Relaxed structures from a DFT study of these cases:
- tetrakis(dimethylamido)hafnium adsorbed on a full inhibitor layer of hexanethiol (bound by HexSH + OH* → C6H13S* + H2O; 4.2 per nm²) on amorphous HfO2 with 6.7 OH per nm²
- the reaction Hf(NMe2)4 → HfC8H24N4(H)* (in which the surface's O-H bond parts, with what it took from the surface in brackets; Hf(NMe2)4 = tetrakis(dimethylamido)hafnium) at a full inhibitor layer of hexanethiol (bound by HexSH + OH* → C6H13S* + H2O; 4.2 per nm²) on amorphous HfO2 with 6.7 OH per nm²
- the reaction [C6H13S]* + Hf(NMe2)4 → NMe2* + [C6H13S]Hf(NMe2)3 (Hf(NMe2)4 = tetrakis(dimethylamido)hafnium) at a full inhibitor layer of hexanethiol (bound by HexSH + OH* → C6H13S* + H2O; 4.2 per nm²) on amorphous HfO2 with 6.7 OH per nm²
- the reaction O-H* + Hf(NMe2)4 → O-Hf(NMe2)3* + HNMe2 (Hf(NMe2)4 = tetrakis(dimethylamido)hafnium) at a full inhibitor layer of hexanethiol (bound by HexSH + OH* → C6H13S* + H2O; 4.2 per nm²) on amorphous HfO2 with 6.7 OH per nm²
- tetrakis(dimethylamido)hafnium adsorbed on a full inhibitor layer of hexanethiol (bound by HexSH + OH* → C6H13S* + H2O; 4.2 per nm²), less one molecule per cell, on amorphous HfO2 with 6.7 OH per nm²
- the reaction Hf(NMe2)4 → HfC8H24N4(H)* (in which the surface's O-H bond parts, with what it took from the surface in brackets; Hf(NMe2)4 = tetrakis(dimethylamido)hafnium) at a full inhibitor layer of hexanethiol (bound by HexSH + OH* → C6H13S* + H2O; 4.2 per nm²), less one molecule per cell, on amorphous HfO2 with 6.7 OH per nm²
- the reaction [C6H13S]* + Hf(NMe2)4 → NMe2* + [C6H13S]Hf(NMe2)3 (Hf(NMe2)4 = tetrakis(dimethylamido)hafnium) at a full inhibitor layer of hexanethiol (bound by HexSH + OH* → C6H13S* + H2O; 4.2 per nm²), less one molecule per cell, on amorphous HfO2 with 6.7 OH per nm²
- the reaction O-H* + Hf(NMe2)4 → O-Hf(NMe2)3* + HNMe2 (Hf(NMe2)4 = tetrakis(dimethylamido)hafnium) at a full inhibitor layer of hexanethiol (bound by HexSH + OH* → C6H13S* + H2O; 4.2 per nm²), less one molecule per cell, on amorphous HfO2 with 6.7 OH per nm²

They can include metastable forms and reference structures, such as a clean host or a free molecule. Learned potentials proposed many of the starting structures, and made any amorphous part.

A slab (C36H91Hf29N3O58S5), relaxed in r2SCAN+rVV10 with the first 49 atoms held:
222
Lattice="11.0452 0 0 -0.3012 10.8186 0 0 0 37.5" pbc="T T F"
H 3.936 6.808 6
O 4.147 7.473 6.655
H 0.503 1.544 7.021
H 2.618 3.776 7.005
O 1.034 0.885 7.479
O 1.971 3.436 7.627
H 6.892 8.544 7.691
O 1.544 9.102 7.87
O 9.528 8.735 8.066
Hf 3.057 7.979 8.209
H 4.377 10.627 8.22
O 2.018 6.307 8.3
O 4.565 9.685 8.312
O 6.901 8.257 8.61
Hf -0.088 9.996 8.559
O 10.165 4.413 8.75
Hf 2.333 1.742 8.914
O 4.261 1.958 8.916
Hf 1.026 4.792 8.981
H 6.879 6.044 8.958
O 9.872 0.572 9.287
O 6.962 5.309 9.578
O 7.571 2.533 9.751
Hf 8.725 8.243 9.782
O 1.72 0.124 9.932
Hf 5.617 9.168 10.042
O 1.548 3.061 10.13
Hf 8.717 4.309 10.109
O 3.958 7.954 10.117
Hf 5.618 2.347 10.356
O 9.403 6.454 10.39
O 10.53 9.066 10.431
O 5.564 0.263 10.567
Hf 8.797 1.012 10.78
O 7.66 9.826 10.836
O 0.983 5.385 10.872
O 5.046 4.194 10.951
O 6.887 7.56 10.973
O 9.74 2.813 11.216
Hf 6.206 5.764 11.69
O 1.466 8.172 11.661
Hf 0.733 10.249 11.7
Hf -0.152 6.857 11.828
Hf 0.517 3.438 11.92
O 7.726 4.499 11.956
O 4.279 2.079 12.061
O 6.846 1.814 12.203
Hf 3.387 7.977 12.179
O 5.192 9.052 12.168
O 9.981 0.199 12.257
O 1.015 1.505 12.366
O 4.188 6.164 12.378
O 10.291 5.04 12.65
O 2.816 10.236 12.594
Hf 5.097 0.314 12.734
Hf 7.39 8.682 12.737
Hf 3.989 3.946 12.751
O 9.42 8.114 12.821
O 2.035 4.157 13.141
O 6.794 6.871 13.42
Hf 7.434 3.152 13.544
O 6.681 10.399 13.532
O 5.768 4.352 13.55
O 0.443 9.911 13.74
Hf 10.801 1.088 13.999
O 0.361 6.865 13.956
O 3.047 8.176 14.244
O 8.882 1.852 14.289
O 0.018 3.174 14.264
O 3.797 2.76 14.469
O 4.416 0.219 14.724
O 8.17 4.871 14.692
Hf 10.179 5.025 14.684
H 4.847 6.628 14.755
Hf 10.139 8.591 14.778
Hf 2.241 10.212 14.825
O 6.471 1.83 14.895
O 7.94 8.601 14.92
H 5.678 4.153 14.992
Hf 7.861 0.269 15.118
O 1.573 1.224 15.086
Hf 2.01 3.377 15.122
O 3.209 5.335 15.225
Hf 7.393 6.664 15.343
Hf 1.897 6.942 15.277
O 9.558 10.526 15.316
O 5.326 6.584 15.597
O 9.559 6.748 15.856
O 0.927 8.651 15.875
O 5.673 3.887 15.978
O 0.812 5.172 15.951
Hf 4.756 1.898 16.078
H 10.157 1.989 16.567
H 7.904 3.023 16.833
O 3.116 3.306 16.837
N 9.755 4.055 16.883
Hf 4.367 5.045 16.885
H 0.522 2.95 17.062
C 10.485 2.836 17.186
S 6.249 10.697 17.2
H 7.778 4.716 17.27
H 8.802 8.347 17.269
C 8.407 3.834 17.374
S 2.974 10.793 17.355
Hf 10.861 5.744 17.751
H 0.617 10.706 17.768
H 1.557 1.528 17.94
S 2.379 6.536 17.883
S 6.247 6.681 17.966
H 9.958 9.425 18.069
C 1.727 0.486 18.2
H 10.352 2.536 18.235
C 9.313 8.544 18.206
H 8.412 3.567 18.439
H 8.56 0.107 18.529
S 5.453 3.147 18.534
C 7.537 0.476 18.625
H 7.545 1.565 18.612
N 10.059 7.4 18.683
H 1.989 3.953 18.806
H 3.758 8.227 18.823
H 8.531 8.818 18.929
C 2.815 7.773 19.136
H 2.038 8.531 19.085
H 8.184 6.276 19.261
N 0.121 4.686 19.459
C 7.122 6.126 19.466
H 6.931 5.056 19.585
C 1.781 0.312 19.719
C 1.334 3.933 19.678
H 10.446 10.578 19.844
H 5.855 0.351 19.921
H 1.119 2.88 19.888
H 3.459 3.021 19.876
H 6.5 9.708 19.866
C 6.582 10.799 19.9
C 4.502 2.757 20.032
H 1.943 10.172 19.96
H 2.449 1.065 20.143
C 10.466 7.696 20.052
H 0.143 8.522 20.08
H 4.537 1.678 20.193
H 9.274 4.949 20.331
C 0.413 0.373 20.407
H 0.004 1.387 20.371
H 1.898 4.329 20.539
C 10.211 4.426 20.511
H 3.673 6.327 20.459
H -0.122 6.834 20.531
C 2.91 7.114 20.498
H 9.981 3.352 20.592
H 6.978 7.952 20.594
H 1.967 6.609 20.727
C 6.748 6.891 20.728
H 9.603 8.018 20.657
H 5.669 6.833 20.902
H 5.136 4.557 21.021
C 7.629 0.425 21.149
H 7.881 1.491 21.065
C 5.08 3.484 21.237
H 8.284 10.71 21.21
H 6.116 3.153 21.382
H 4.192 8.601 21.397
H 10.593 4.741 21.498
C 3.24 8.099 21.611
H 2.482 8.889 21.642
H 8.566 6.337 21.741
H 0.445 9.642 21.858
C 0.134 10.693 21.855
C 7.494 6.368 21.954
H 0.947 2.684 22.143
H 7.195 5.332 22.153
H 10.157 10.704 22.248
C 6.828 0.195 22.424
H 5.893 0.766 22.368
H 2.362 0.646 22.463
C 4.29 3.273 22.523
H 3.322 3.785 22.45
H 6.231 9.958 22.481
H 4.057 2.207 22.647
C 1.326 0.652 22.821
H 4.075 6.634 22.945
C 0.862 2.085 23.05
C 3.305 7.417 22.97
H 7.669 8.226 23.019
H 2.357 6.898 23.162
C 7.287 7.212 23.204
H 10.859 2.106 23.363
H 6.215 7.326 23.411
H 7.889 1.631 23.617
H 5.331 4.813 23.615
C 7.578 0.581 23.692
H 1.336 0.122 23.779
H 1.455 2.577 23.824
H 5.983 3.204 23.84
C 5.042 3.763 23.754
H 8.202 10.816 23.759
H 4.515 8.934 23.885
C 3.597 8.381 24.111
H 9.042 6.472 24.196
H 2.8 9.132 24.16
C 7.982 6.632 24.429
H 7.566 5.64 24.641
H 5.815 0.94 24.903
C 6.75 0.375 24.953
H 3.373 4.276 25.005
H 3.876 2.602 25.137
C 4.256 3.628 25.051
H 6.188 10.14 25.079
H 4.532 6.929 25.413
C 3.735 7.676 25.451
H 8.307 8.501 25.479
H 2.813 7.154 25.72
C 7.856 7.521 25.658
H 7.287 0.693 25.848
H 6.807 7.688 25.916
H 5.489 4.984 26.213
C 5.091 3.968 26.278
H 3.971 8.375 26.256
H 5.942 3.289 26.367
H 8.346 7.081 26.529
H 4.508 3.898 27.198

A slab (C38H98Hf29N4O58S5), relaxed in r2SCAN+rVV10 with the first 49 atoms held:
232
Lattice="11.0452 0 0 -0.3012 10.8186 0 0 0 37.5" pbc="T T F"
H 3.936 6.808 6
O 4.147 7.473 6.655
H 0.503 1.544 7.021
H 2.618 3.776 7.005
O 1.034 0.885 7.479
O 1.971 3.436 7.627
H 6.892 8.544 7.691
O 1.544 9.102 7.87
O 9.528 8.735 8.066
Hf 3.057 7.979 8.209
H 4.377 10.627 8.22
O 2.018 6.307 8.3
O 4.565 9.685 8.312
O 6.901 8.257 8.61
Hf -0.088 9.996 8.559
O 10.165 4.413 8.75
Hf 2.333 1.742 8.914
O 4.261 1.958 8.916
Hf 1.026 4.792 8.981
H 6.879 6.044 8.958
O 9.872 0.572 9.287
O 6.962 5.309 9.578
O 7.571 2.533 9.751
Hf 8.725 8.243 9.782
O 1.72 0.124 9.932
Hf 5.617 9.168 10.042
O 1.548 3.061 10.13
Hf 8.717 4.309 10.109
O 3.958 7.954 10.117
Hf 5.618 2.347 10.356
O 9.403 6.454 10.39
O 10.53 9.066 10.431
O 5.564 0.263 10.567
Hf 8.797 1.012 10.78
O 7.66 9.826 10.836
O 0.983 5.385 10.872
O 5.046 4.194 10.951
O 6.887 7.56 10.973
O 9.74 2.813 11.216
Hf 6.206 5.764 11.69
O 1.466 8.172 11.661
Hf 0.733 10.249 11.7
Hf -0.152 6.857 11.828
Hf 0.517 3.438 11.92
O 7.726 4.499 11.956
O 4.279 2.079 12.061
O 6.846 1.814 12.203
Hf 3.387 7.977 12.179
O 5.192 9.052 12.168
O 9.99 0.194 12.247
O 1.018 1.509 12.362
O 4.177 6.155 12.368
O 10.276 5.04 12.608
O 2.805 10.206 12.595
Hf 5.129 0.316 12.691
Hf 4.017 3.96 12.769
O 9.394 8.116 12.803
Hf 7.355 8.676 12.761
O 2.034 4.134 13.175
O 6.786 6.86 13.455
O 6.665 10.43 13.527
Hf 7.391 3.178 13.583
O 5.773 4.364 13.571
O 0.439 9.921 13.724
O 0.4 6.849 13.905
Hf 10.775 1.089 13.981
O -0.038 3.156 14.239
O 8.839 1.782 14.279
O 2.978 8.111 14.251
O 3.819 2.8 14.497
Hf 10.267 5.117 14.595
O 4.41 0.163 14.669
Hf 10.121 8.613 14.733
Hf 2.225 10.114 14.763
O 8.276 4.721 14.867
O 7.886 8.693 14.935
O 6.466 1.867 14.977
H 5.079 6.116 15.005
Hf 7.873 0.221 15.145
O 1.562 1.23 15.086
Hf 1.945 3.356 15.118
O 3.219 5.289 15.332
O 9.568 10.531 15.324
Hf 7.523 6.632 15.383
Hf 1.861 6.865 15.375
O 9.554 6.829 15.609
O 0.898 8.624 15.844
O 0.787 5.021 15.874
O 5.543 6.119 15.861
Hf 4.674 1.767 15.972
H 6.61 3.685 16.645
H 0.281 0.169 16.909
O 3.159 3.155 16.88
O 5.691 3.492 16.863
Hf 4.212 4.884 17.021
S 2.997 10.748 17.29
S 6.728 0.486 17.401
S 3.215 7.212 17.612
H 9.724 6.639 17.929
C 0.245 10.773 17.938
H 1.849 1.687 18.031
S 7.329 6.527 17.954
H 0.336 9.687 18
C 1.883 0.612 18.239
H 5.452 9.275 18.275
H 0.264 4.584 18.504
H 9.232 10.739 18.525
H 7.173 9.381 18.629
C 6.241 9.947 18.62
H 10.281 1.482 18.737
C 8.995 6.408 18.709
H 2.088 8.926 18.674
C 10.462 0.405 18.856
H 5.893 2.797 18.901
H 1.858 5.259 18.862
H 1.169 7.44 18.881
C 2.167 7.874 18.942
H 9.146 5.364 19.002
H 2.163 0.469 19.284
C 0.932 4.904 19.308
H 1.608 3.059 19.693
S 4.338 4.408 19.697
H 8.831 8.315 19.709
H 5.219 0.153 19.942
C 5.597 3.072 19.907
H 0.456 5.716 19.857
C 9.214 7.31 19.923
C 5.93 10.555 19.98
H 6.905 0.585 20.139
H 10.281 3.053 20.05
H 10.298 7.435 20.063
C 10.73 0.068 20.314
H 5.087 2.216 20.346
N 1.212 3.815 20.254
C 2.772 7.761 20.324
H 3.814 8.085 20.274
H 7.645 2.805 20.404
H 10.701 9.828 20.383
H 7.112 4.471 20.541
H 0.565 0.616 20.66
C 6.815 3.439 20.749
H 2.814 6.713 20.653
H 2.74 1.674 20.8
C -0.061 3.353 20.833
H 1.895 9.617 20.935
H 9.141 1.316 21.075
H 7.536 6.742 21.149
H 6.971 9.017 21.089
H 8.486 10.43 21.064
C 8.627 6.783 21.227
H 5.241 8.884 21.179
C 6.056 9.611 21.177
C 9.58 0.332 21.27
H 5.287 6.195 21.348
C 1.996 8.603 21.332
H 10.542 4.168 21.403
H 8.957 5.745 21.359
H 0.969 8.222 21.406
H 0.11 2.52 21.509
H 3.759 0.548 21.661
C 2.967 1.295 21.804
Hf 2.916 4.171 21.939
H 2.078 0.768 22.174
C 6.584 3.207 22.234
H 6.182 2.199 22.361
C 5.226 6.257 22.434
C 9.044 7.601 22.446
H 10.134 7.728 22.432
H 8.64 8.614 22.357
H 5.461 0.186 22.539
H 7.194 0.29 22.463
H 1.222 6.385 22.482
C 6.065 10.393 22.491
H 5.791 3.871 22.588
C 10.017 0.234 22.725
N 3.367 2.377 22.67
H 5.171 7.311 22.722
C 2.623 8.648 22.722
H 3.532 9.259 22.684
H 6.168 5.865 22.844
H 8.511 2.544 22.944
H 8.329 4.287 22.908
N 4.091 5.517 22.948
H 10.723 5.65 22.928
H 10.212 10.102 22.918
H 10.725 1.027 22.98
H 2.943 7.64 22.999
C 7.799 3.357 23.138
N 1.368 4.428 23.231
C 0.737 5.721 23.206
H 9.178 0.314 23.419
H 1.386 10.211 23.546
H 7.005 8.864 23.648
H 10.67 3.396 23.815
C 8.634 7.019 23.797
H 0.773 8.601 23.802
C 1.694 9.193 23.798
C 6.176 9.56 23.761
H 8.995 5.99 23.882
H 7.545 6.948 23.85
H 5.283 8.942 23.883
H 4.69 1.384 23.977
C 3.767 1.973 23.993
H 1.151 2.547 24.119
C 0.676 3.529 24.113
H 0.781 6.227 24.185
C 4.03 5.69 24.389
H 2.996 1.357 24.479
H 3.945 2.851 24.618
C 7.388 3.345 24.608
H 4.053 6.755 24.665
H 6.73 2.486 24.776
H 6.776 4.233 24.801
H 3.123 5.243 24.798
H 7.56 0.21 24.949
H 4.896 5.225 24.885
H 8.851 8.874 24.913
C 9.151 7.826 24.982
H 10.242 7.805 25.029
C 6.383 10.379 25.029
H 0.66 3.904 25.15
H 5.825 0.199 25.246
C 2.311 9.183 25.19
H 3.255 9.734 25.206
H 9.169 2.421 25.44
H 9.179 4.182 25.51
H 2.521 8.163 25.519
C 8.539 3.301 25.601
H 8.772 7.431 25.927
H 1.645 9.64 25.925
H 6.532 9.729 25.894
H 8.171 3.263 26.628

A slab (C30H74Hf28O58S5), relaxed in r2SCAN+rVV10 with the first 49 atoms held:
195
Lattice="11.0452 0 0 -0.3012 10.8186 0 0 0 35" pbc="T T F"
H 3.936 6.808 6
O 4.147 7.473 6.655
H 0.503 1.544 7.021
H 2.618 3.776 7.005
O 1.034 0.885 7.479
O 1.971 3.436 7.627
H 6.892 8.544 7.691
O 1.544 9.102 7.869
O 9.528 8.735 8.066
Hf 3.057 7.979 8.209
H 4.377 10.627 8.22
O 2.018 6.307 8.3
O 4.565 9.685 8.311
O 6.901 8.257 8.61
Hf -0.088 9.996 8.559
O 10.165 4.413 8.75
Hf 2.333 1.742 8.914
O 4.261 1.958 8.916
Hf 1.026 4.792 8.981
H 6.879 6.044 8.958
O 9.872 0.572 9.287
O 6.962 5.309 9.578
O 7.571 2.533 9.751
Hf 8.725 8.243 9.782
O 1.72 0.124 9.932
Hf 5.617 9.168 10.042
O 1.548 3.061 10.13
Hf 8.717 4.309 10.109
O 3.958 7.954 10.117
Hf 5.618 2.347 10.356
O 9.403 6.454 10.389
O 10.53 9.066 10.431
O 5.564 0.263 10.567
Hf 8.797 1.012 10.78
O 7.66 9.826 10.836
O 0.983 5.385 10.872
O 5.046 4.194 10.951
O 6.887 7.56 10.973
O 9.74 2.813 11.216
Hf 6.206 5.764 11.69
O 1.466 8.172 11.661
Hf 0.733 10.249 11.7
Hf -0.152 6.857 11.828
Hf 0.517 3.438 11.92
O 7.726 4.499 11.956
O 4.279 2.079 12.061
O 6.846 1.814 12.203
Hf 3.387 7.977 12.179
O 5.192 9.052 12.168
O 9.979 0.193 12.255
O 1.011 1.506 12.349
O 4.19 6.156 12.378
O 10.277 5.045 12.61
O 2.808 10.186 12.59
Hf 5.142 0.313 12.686
Hf 7.378 8.695 12.741
Hf 4.038 3.959 12.792
O 9.401 8.121 12.804
O 2.051 4.138 13.174
O 6.824 6.856 13.404
O 6.68 10.438 13.511
Hf 7.398 3.171 13.584
O 5.787 4.37 13.596
O 0.436 9.918 13.721
O 0.387 6.853 13.932
Hf 10.783 1.082 13.989
O -0.032 3.163 14.22
O 8.85 1.79 14.292
O 2.977 8.077 14.272
O 4.421 0.143 14.647
O 3.816 2.819 14.556
Hf 10.254 5.138 14.598
O 8.262 4.725 14.85
Hf 10.124 8.609 14.756
Hf 2.23 10.086 14.759
H 4.847 6.805 14.936
O 7.871 8.693 14.931
O 1.581 1.24 15.043
O 6.462 1.855 14.958
Hf 7.885 0.219 15.141
Hf 1.92 3.375 15.095
Hf 7.472 6.626 15.303
O 9.581 10.531 15.344
O 3.235 5.29 15.398
Hf 1.851 6.846 15.444
O 9.507 6.829 15.625
O 5.403 6.628 15.712
O 0.882 8.639 15.847
O 0.775 5.012 15.867
Hf 4.678 1.708 15.966
H 6.592 3.492 16.678
O 5.642 3.447 16.827
O 3.119 3.087 16.908
Hf 4.474 5.142 16.985
H 1.152 1.034 17.215
S 2.95 10.688 17.278
S 6.745 0.47 17.387
H 9.052 4.95 17.693
S 3.156 7.258 17.656
H 0.7 10.189 17.743
H 2.856 3.086 17.844
S 6.951 6.099 17.801
C 1.574 0.291 17.89
H 5.606 9.073 17.854
H 7.798 3.902 18.379
C 8.218 4.913 18.399
C 6.258 9.766 18.391
H 7.246 9.311 18.485
H 10.531 1.545 18.937
H 0.239 7.105 18.932
H 1.248 5.679 19.182
C 1.451 0.755 19.326
H 4.512 2.205 19.292
C 2.332 7.524 19.257
H 2.147 8.6 19.302
H 5.921 3.24 19.448
S 3.901 4.566 19.419
H 1.956 1.717 19.475
C 1.077 6.705 19.518
H 10.239 10.716 19.526
H 4.678 10.554 19.582
C 11.012 0.879 19.665
C 5.671 10.12 19.743
C 4.911 3.078 19.824
C 8.699 5.26 19.798
H 9.042 6.301 19.802
H 1.932 0.044 20.009
H 9.58 4.64 20.013
H 3.092 7.275 20.001
H 5.113 8.071 20.131
H 6.583 0.079 20.217
H 8.66 1.856 20.637
H 6.702 5.499 20.58
C 5.55 8.919 20.672
C 7.655 5.05 20.886
H 7.469 3.976 21
C 0.745 6.69 21.011
H 6.548 8.589 20.991
C 10.715 1.379 21.07
H 10.415 8.349 21.053
H 0.025 2.413 21.18
H -0.026 5.937 21.198
H 8.9 0.263 21.32
C 4.94 2.804 21.32
H 3.417 1.297 21.399
C 9.228 1.308 21.401
H 1.024 8.801 21.434
H 5.745 2.081 21.515
H 2.816 2.931 21.629
H 1.636 6.35 21.554
C 0.27 8.018 21.591
H 3.699 9.556 21.555
H 0.232 0.785 21.8
H 5.213 3.724 21.846
C 3.64 2.255 21.884
C 4.702 9.258 21.891
H 8.194 6.721 22.12
C 8.088 5.632 22.223
H 4.114 7.257 22.413
H 5.124 10.142 22.389
H 9.088 5.257 22.481
C 8.901 1.842 22.787
H 9.187 2.894 22.879
C 4.576 8.126 22.899
H 7.834 1.768 23.009
H 6.124 5.641 23.092
C -0.043 7.913 23.081
H 10.3 7.089 23.237
H 5.578 7.805 23.203
H 9.503 9.478 23.151
H 2.295 0.419 23.416
C 3.683 2.047 23.392
C 7.135 5.325 23.37
H 7.085 4.24 23.515
H 9.442 1.286 23.557
H 0.871 7.635 23.618
H 0.079 10.024 23.574
H 4.555 1.431 23.652
H 1.551 1.985 23.665
C 10.424 9.191 23.668
H 2.78 8.887 23.849
C 2.426 1.379 23.931
H 3.833 3.013 23.892
C 3.776 8.533 24.128
H 7.595 7.088 24.548
C 7.554 6.001 24.668
H 10.189 9.076 24.729
H 4.274 9.349 24.659
H 3.652 7.705 24.829
H 8.548 5.67 24.978
C 2.461 1.152 25.435
H 6.861 5.782 25.482
H 3.306 0.518 25.713
H 1.55 0.669 25.793
H 2.57 2.098 25.971

A slab (C38H98Hf29N4O58S5), relaxed in r2SCAN+rVV10 with the first 49 atoms held:
232
Lattice="11.0452 0 0 -0.3012 10.8186 0 0 0 37.5" pbc="T T F"
H 3.936 6.808 6
O 4.147 7.473 6.655
H 0.503 1.544 7.021
H 2.618 3.776 7.005
O 1.034 0.885 7.479
O 1.971 3.436 7.627
H 6.892 8.544 7.691
O 1.544 9.102 7.87
O 9.528 8.735 8.066
Hf 3.057 7.979 8.209
H 4.377 10.627 8.22
O 2.018 6.307 8.3
O 4.565 9.685 8.312
O 6.901 8.257 8.61
Hf -0.088 9.996 8.559
O 10.165 4.413 8.75
Hf 2.333 1.742 8.914
O 4.261 1.958 8.916
Hf 1.026 4.792 8.981
H 6.879 6.044 8.958
O 9.872 0.572 9.287
O 6.962 5.309 9.578
O 7.571 2.533 9.751
Hf 8.725 8.243 9.782
O 1.72 0.124 9.932
Hf 5.617 9.168 10.042
O 1.548 3.061 10.13
Hf 8.717 4.309 10.109
O 3.958 7.954 10.117
Hf 5.618 2.347 10.356
O 9.403 6.454 10.39
O 10.53 9.066 10.431
O 5.564 0.263 10.567
Hf 8.797 1.012 10.78
O 7.66 9.826 10.836
O 0.983 5.385 10.872
O 5.046 4.194 10.951
O 6.887 7.56 10.973
O 9.74 2.813 11.216
Hf 6.206 5.764 11.69
O 1.466 8.172 11.661
Hf 0.733 10.249 11.7
Hf -0.152 6.857 11.828
Hf 0.517 3.438 11.92
O 7.726 4.499 11.956
O 4.279 2.079 12.061
O 6.846 1.814 12.203
Hf 3.387 7.977 12.179
O 5.192 9.052 12.168
O 9.964 0.164 12.246
O 1.005 1.491 12.346
O 4.158 6.142 12.348
O 10.275 5.047 12.574
O 2.811 10.183 12.575
Hf 5.146 0.313 12.685
Hf 4.01 3.978 12.749
O 9.39 8.09 12.812
Hf 7.361 8.696 12.77
O 2.034 4.148 13.176
O 6.759 6.874 13.456
Hf 7.353 3.18 13.624
O 5.752 4.378 13.584
O 6.633 10.423 13.592
O 0.426 9.88 13.708
O 0.434 6.852 13.919
Hf 10.72 1.04 13.952
O 10.936 3.118 14.151
O 8.794 1.748 14.286
O 3.014 8.11 14.29
Hf 10.303 5.136 14.537
O 4.381 0.273 14.62
O 3.764 2.942 14.579
O 8.302 4.744 14.724
Hf 2.251 10.062 14.713
Hf 10.163 8.586 14.752
O 7.931 8.685 14.935
O 1.503 1.165 15.01
O 6.409 1.932 15.094
Hf 1.819 3.194 15.056
Hf 7.906 0.214 15.204
Hf 7.541 6.616 15.318
O 9.592 10.521 15.36
Hf 1.911 6.825 15.509
O 9.558 6.8 15.604
O 0.918 4.948 15.685
H 5.068 7.438 15.719
O 3.585 5.764 15.923
O 0.933 8.602 15.867
Hf 4.584 1.858 15.981
O 5.745 7.112 16.335
O 2.682 2.809 16.905
H 9.354 4.249 16.951
O 5.223 3.618 17.082
S 3.018 10.631 17.133
H 1.124 0.782 17.276
H 6.143 3.502 17.359
S 7.071 0.671 17.514
H 2.705 3.529 17.551
Hf 4.732 5.641 17.581
H 8.129 3.215 17.661
S 7.527 5.584 17.703
C 8.672 4.157 17.799
C 1.716 0.157 17.943
H 5.053 8.801 18.037
H 0.925 10.004 18.015
S 2.229 6.123 18.056
H 10.736 7.309 18.597
H 3.452 8.371 18.64
H 7.955 9.693 18.651
H 9.028 0.447 18.855
C 4.501 8.454 18.918
C 7.766 10.746 18.871
H 10.277 3.417 18.993
H 2.204 1.847 19.122
C 9.46 4.145 19.099
H 7.027 7.87 19.117
H 9.935 5.122 19.229
C 1.93 0.804 19.29
H 0.694 8.588 19.256
N 5.02 7.165 19.395
C 0.301 7.589 19.463
H 4.928 2.2 19.553
C 1.455 6.612 19.612
H 4.591 9.239 19.674
H 2.793 0.335 19.772
H 10.945 1.306 19.877
C 6.379 7.428 19.881
S 4.742 4.521 20.007
H 1.091 5.691 20.063
C 7.389 0.109 20.217
H 8.246 2.769 20.2
H 6.866 6.505 20.203
C 0.757 0.735 20.258
H 6.984 1.121 20.266
C 8.615 3.796 20.315
H 7.72 4.429 20.339
H 2.22 7.015 20.283
H 6.228 10.258 20.294
C 4.531 2.756 20.409
H 0.113 10.518 20.36
H 3.464 2.552 20.46
H 9.625 8.265 20.561
C 10.483 7.603 20.723
H 6.347 8.151 20.717
H 2.712 9.07 20.827
H 10.059 6.603 20.864
H 2.272 4.283 21.162
H 8.673 9.841 21.22
H 9.023 0.751 21.442
C 8.038 10.717 21.395
H 1.362 2.355 21.519
H 3.686 10.381 21.507
H 5.248 1.203 21.648
C 1.208 1.278 21.609
H 10.293 3.341 21.59
C 9.364 3.922 21.634
Hf 4.527 6.554 21.647
C 5.194 2.296 21.7
H 6.225 2.656 21.732
C 3.182 9.43 21.744
H 2.194 0.859 21.825
H 9.673 4.963 21.779
H 0.442 9.082 21.901
C 0.181 8.024 21.987
C 2.002 4.665 22.147
H 0.976 5.064 22.102
H 7.611 7.265 22.064
H 1.133 7.49 22.069
N 4.099 8.474 22.314
H 2.378 9.67 22.454
N 2.932 5.67 22.593
H 10.435 1.583 22.718
H 8.273 2.431 22.728
H 6.785 9.575 22.694
C 7.294 10.544 22.716
H 10.716 10.765 22.735
H 6.804 0.475 22.779
C 0.299 0.987 22.789
C 8.534 3.489 22.835
H 1.974 3.823 22.85
H 7.581 4.03 22.813
H 3.452 2.257 22.939
C 4.462 2.675 22.979
H 4.344 3.76 23.024
N 6.016 6.234 23.012
C 7.34 6.814 23.015
H 9.418 8.197 23.118
H 8.101 6.064 23.253
C 10.426 7.804 23.262
H 10.305 6.726 23.42
C 4.435 8.941 23.646
H 4.833 9.963 23.624
H 7.425 7.595 23.788
H 9.036 10.016 23.866
C 2.564 6.023 23.951
H 1.502 6.285 24.014
C 8.155 10.648 23.971
H 8.833 0.851 24.067
C 0.972 1.239 24.13
H 5.178 8.303 24.121
H 1.86 0.61 24.245
H 5.229 1.076 24.188
C 5.139 2.166 24.246
H 1.295 2.279 24.225
H 10.196 3.202 24.205
C 9.232 3.713 24.169
H 6.166 2.551 24.306
H 9.424 4.775 24.345
C 5.794 5.654 24.324
H 3.149 6.859 24.333
H 3.542 8.975 24.295
H 4.822 5.179 24.391
H 0.004 9.529 24.423
C -0.011 8.442 24.505
H 6.557 4.9 24.561
H 2.71 5.167 24.632
H 1.018 8.122 24.664
H 0.3 1.026 24.966
H 8.63 3.346 25.005
H 5.854 6.42 25.116
H 7.102 9.226 25.236
C 7.423 10.27 25.252
H 6.835 0.066 25.399
H 10.461 8.188 25.399
H 3.362 2.138 25.452
C 4.388 2.514 25.526
H 4.304 3.601 25.622
H 8.066 10.404 26.125
H 5.069 0.853 26.745
C 5.049 1.945 26.774
H 6.083 2.29 26.863
H 4.52 2.242 27.681
